Relaxed structures from a DFT study of the reaction SiH2Cl2(g) + H* → SiHCl2* + H2(g) (exchange with a surface group; the two bonds swap partners) at a surface Ge atom on H-covered Ge(110)

They can include metastable forms and reference structures, such as a clean host or a free molecule. Learned potentials proposed many of the starting structures, and made any amorphous part.

A slab (Cl2Ge60H26Si), relaxed in r2SCAN+rVV10 with the first 24 atoms held:
89
Lattice="12.0007 0 0 0 11.3144 0 0 0 27.5" pbc="T T F"
H 0 0.889 6
H 4 0.889 6
H 8.001 0.889 6
H 2 3.354 6
H 6 3.354 6
H 10.001 3.354 6
H 0 6.546 6
H 4 6.546 6
H 8.001 6.546 6
H 2 9.011 6
H 6 9.011 6
H 10.001 9.011 6
Ge 0 0 7.257
Ge 4 0 7.257
Ge 8.001 0 7.257
Ge 2 4.243 7.257
Ge 6 4.243 7.257
Ge 10.001 4.243 7.257
Ge 0 5.657 7.257
Ge 4 5.657 7.257
Ge 8.001 5.657 7.257
Ge 2 9.9 7.257
Ge 6 9.9 7.257
Ge 10.001 9.9 7.257
Ge -0.001 1.416 9.236
Ge 4 1.415 9.238
Ge 8.001 1.415 9.236
Ge 1.999 2.826 9.237
Ge 6.001 2.826 9.237
Ge 10 2.827 9.236
Ge 0 7.072 9.237
Ge 4 7.074 9.23
Ge 8 7.072 9.237
Ge 2 8.486 9.236
Ge 6 8.486 9.236
Ge 10.001 8.485 9.237
Ge 0 0.004 11.23
Ge 4 0.004 11.234
Ge 8 0.004 11.229
Ge 2 4.238 11.231
Ge 6 4.238 11.231
Ge 10 4.24 11.229
Ge 0 5.655 11.228
Ge 4 5.653 11.213
Ge 8 5.655 11.228
Ge 1.999 9.903 11.227
Ge 6.001 9.903 11.227
Ge 10 9.902 11.229
Ge 0.002 1.417 13.226
Ge 4 1.413 13.235
Ge 7.998 1.416 13.225
Ge 2.002 2.834 13.235
Ge 5.998 2.833 13.233
Ge 10 2.829 13.225
Ge 4 7.071 13.194
Ge 8.001 7.069 13.22
Ge 11.999 7.069 13.22
Ge 1.999 8.481 13.213
Ge 6 8.482 13.213
Ge 10 8.484 13.22
Ge 2.001 4.273 15.206
Ge 5.998 4.272 15.204
Ge 10 4.261 15.196
Ge 8.002 5.648 15.199
Ge 11.997 5.649 15.199
Ge 4 5.656 15.166
Ge 1.997 9.902 15.192
Ge 6.003 9.902 15.191
Ge 10.001 9.912 15.193
Ge 0.001 11.294 15.193
Ge 4 11.283 15.202
Ge 7.999 11.293 15.192
H 0.006 0.872 16.449
H 7.993 0.872 16.449
H 10.001 3.364 16.449
H 4.002 6.611 16.372
H 8.009 6.551 16.447
H 11.986 6.554 16.446
H 1.984 8.995 16.44
H 6.016 8.997 16.44
H 10 9.016 16.447
H 4 0.852 16.465
H 2.016 3.381 16.462
H 5.984 3.38 16.46
H 4.03 8.467 18.127
Cl 5.634 6.213 18.923
Cl 2.279 6.309 18.877
Si 3.986 7.401 19.143
H 3.981 7.927 20.519

A slab (Cl2Ge60H26Si), relaxed in r2SCAN+rVV10 with the first 24 atoms held:
89
Lattice="12.0007 0 0 0 11.3144 0 0 0 27.5" pbc="T T F"
H 0 0.889 6
H 4 0.889 6
H 8.001 0.889 6
H 2 3.354 6
H 6 3.354 6
H 10.001 3.354 6
H 0 6.546 6
H 4 6.546 6
H 8.001 6.546 6
H 2 9.011 6
H 6 9.011 6
H 10.001 9.011 6
Ge 0 0 7.257
Ge 4 0 7.257
Ge 8.001 0 7.257
Ge 2 4.243 7.257
Ge 6 4.243 7.257
Ge 10.001 4.243 7.257
Ge 0 5.657 7.257
Ge 4 5.657 7.257
Ge 8.001 5.657 7.257
Ge 2 9.9 7.257
Ge 6 9.9 7.257
Ge 10.001 9.9 7.257
Ge 0 1.416 9.235
Ge 4 1.415 9.238
Ge 8 1.415 9.237
Ge 2 2.827 9.236
Ge 6 2.827 9.238
Ge 10 2.827 9.235
Ge 0 7.073 9.237
Ge 4 7.073 9.234
Ge 8 7.073 9.235
Ge 2.001 8.485 9.236
Ge 6 8.485 9.236
Ge 10 8.485 9.237
Ge -0.001 0.001 11.226
Ge 4.002 0.003 11.233
Ge 7.998 0.004 11.23
Ge 2 4.239 11.229
Ge 5.999 4.24 11.233
Ge 10 4.241 11.227
Ge 0 5.656 11.228
Ge 4 5.656 11.223
Ge 8 5.656 11.225
Ge 2 9.902 11.227
Ge 6 9.9 11.227
Ge 9.999 9.901 11.228
Ge -0.001 1.411 13.22
Ge 4.002 1.408 13.236
Ge 7.998 1.417 13.226
Ge 2 2.822 13.221
Ge 5.998 2.833 13.236
Ge 10.001 2.826 13.218
Ge -0.001 7.071 13.22
Ge 3.998 7.077 13.208
Ge 8.002 7.073 13.213
Ge 1.997 8.488 13.218
Ge 6.002 8.486 13.218
Ge 10.001 8.487 13.22
Ge 1.995 4.254 15.189
Ge 6 4.279 15.207
Ge 10.003 4.255 15.189
Ge -0.001 5.642 15.193
Ge 3.987 5.647 15.176
Ge 8.012 5.649 15.186
Ge 1.995 9.906 15.197
Ge 6.005 9.906 15.195
Ge 10.001 9.914 15.194
Ge 0.001 11.297 15.193
Ge 4 11.284 15.208
Ge 8 11.297 15.194
H 0.001 0.881 16.444
H 7.997 0.877 16.448
H 2.007 3.366 16.448
H 9.998 3.362 16.444
H 0.001 6.535 16.449
H 3.945 6.57 16.412
H 8.041 6.555 16.431
H 1.98 8.999 16.441
H 6.024 9 16.439
H 10 9.018 16.447
H 4.003 0.865 16.461
H 5.995 3.391 16.467
H 6.099 6.813 17.844
Cl 4.003 8.509 18.852
H 4.293 5.653 19.037
Si 5.17 6.836 18.986
Cl 6.274 6.903 20.702

A slab (Cl2Ge60H24Si), relaxed in r2SCAN+rVV10 with the first 24 atoms held:
87
Lattice="12.0007 0 0 0 11.3144 0 0 0 27.5" pbc="T T F"
H 0 0.889 6
H 4 0.889 6
H 8.001 0.889 6
H 2 3.354 6
H 6 3.354 6
H 10.001 3.354 6
H 0 6.546 6
H 4 6.546 6
H 8.001 6.546 6
H 2 9.011 6
H 6 9.011 6
H 10.001 9.011 6
Ge 0 0 7.257
Ge 4 0 7.257
Ge 8.001 0 7.257
Ge 2 4.243 7.257
Ge 6 4.243 7.257
Ge 10.001 4.243 7.257
Ge 0 5.657 7.257
Ge 4 5.657 7.257
Ge 8.001 5.657 7.257
Ge 2 9.9 7.257
Ge 6 9.9 7.257
Ge 10.001 9.9 7.257
Ge 0.001 1.416 9.235
Ge 4 1.414 9.239
Ge 7.999 1.416 9.235
Ge 2.002 2.829 9.237
Ge 5.998 2.828 9.237
Ge 10 2.826 9.234
Ge 0.001 7.074 9.234
Ge 4 7.071 9.243
Ge 7.999 7.074 9.234
Ge 2.001 8.484 9.235
Ge 5.999 8.485 9.235
Ge 10.001 8.484 9.236
Ge 0.001 -0.001 11.225
Ge 4 0.001 11.234
Ge 7.999 -0.001 11.225
Ge 2.002 4.241 11.231
Ge 5.998 4.242 11.231
Ge 10 4.247 11.219
Ge 0.001 5.657 11.222
Ge 4 5.66 11.245
Ge 7.998 5.658 11.222
Ge 2.002 9.898 11.227
Ge 5.998 9.898 11.227
Ge 10.001 9.9 11.226
Ge 4 1.405 13.238
Ge 8.003 1.421 13.21
Ge 11.998 1.422 13.21
Ge 2.002 2.827 13.223
Ge 5.998 2.827 13.223
Ge 10 2.833 13.206
Ge 4 7.083 13.248
Ge 8.004 7.067 13.215
Ge 11.996 7.067 13.216
Ge 1.991 8.486 13.223
Ge 6.009 8.487 13.223
Ge 10 8.486 13.219
Ge 8.011 0.001 15.183
Ge 11.99 0.002 15.183
Ge 1.991 4.255 15.198
Ge 6.009 4.255 15.198
Ge 10.001 4.251 15.181
Ge 4 5.641 15.231
Ge 8.009 5.643 15.189
Ge 11.991 5.644 15.19
Ge 1.976 9.921 15.19
Ge 6.024 9.922 15.189
Ge 10.001 9.92 15.189
Ge 4 11.278 15.213
H 8.009 0.895 16.437
H 11.992 0.896 16.437
H 1.992 3.356 16.448
H 6.008 3.356 16.447
H 10.001 3.352 16.432
H 8.035 6.551 16.428
H 11.965 6.552 16.429
H 1.912 9.017 16.436
H 6.088 9.019 16.436
H 10.001 9.032 16.447
H 4 0.862 16.464
Si 4 6.778 17.342
H 4.003 8.254 17.318
Cl 2.337 6.215 18.415
Cl 5.661 6.211 18.416
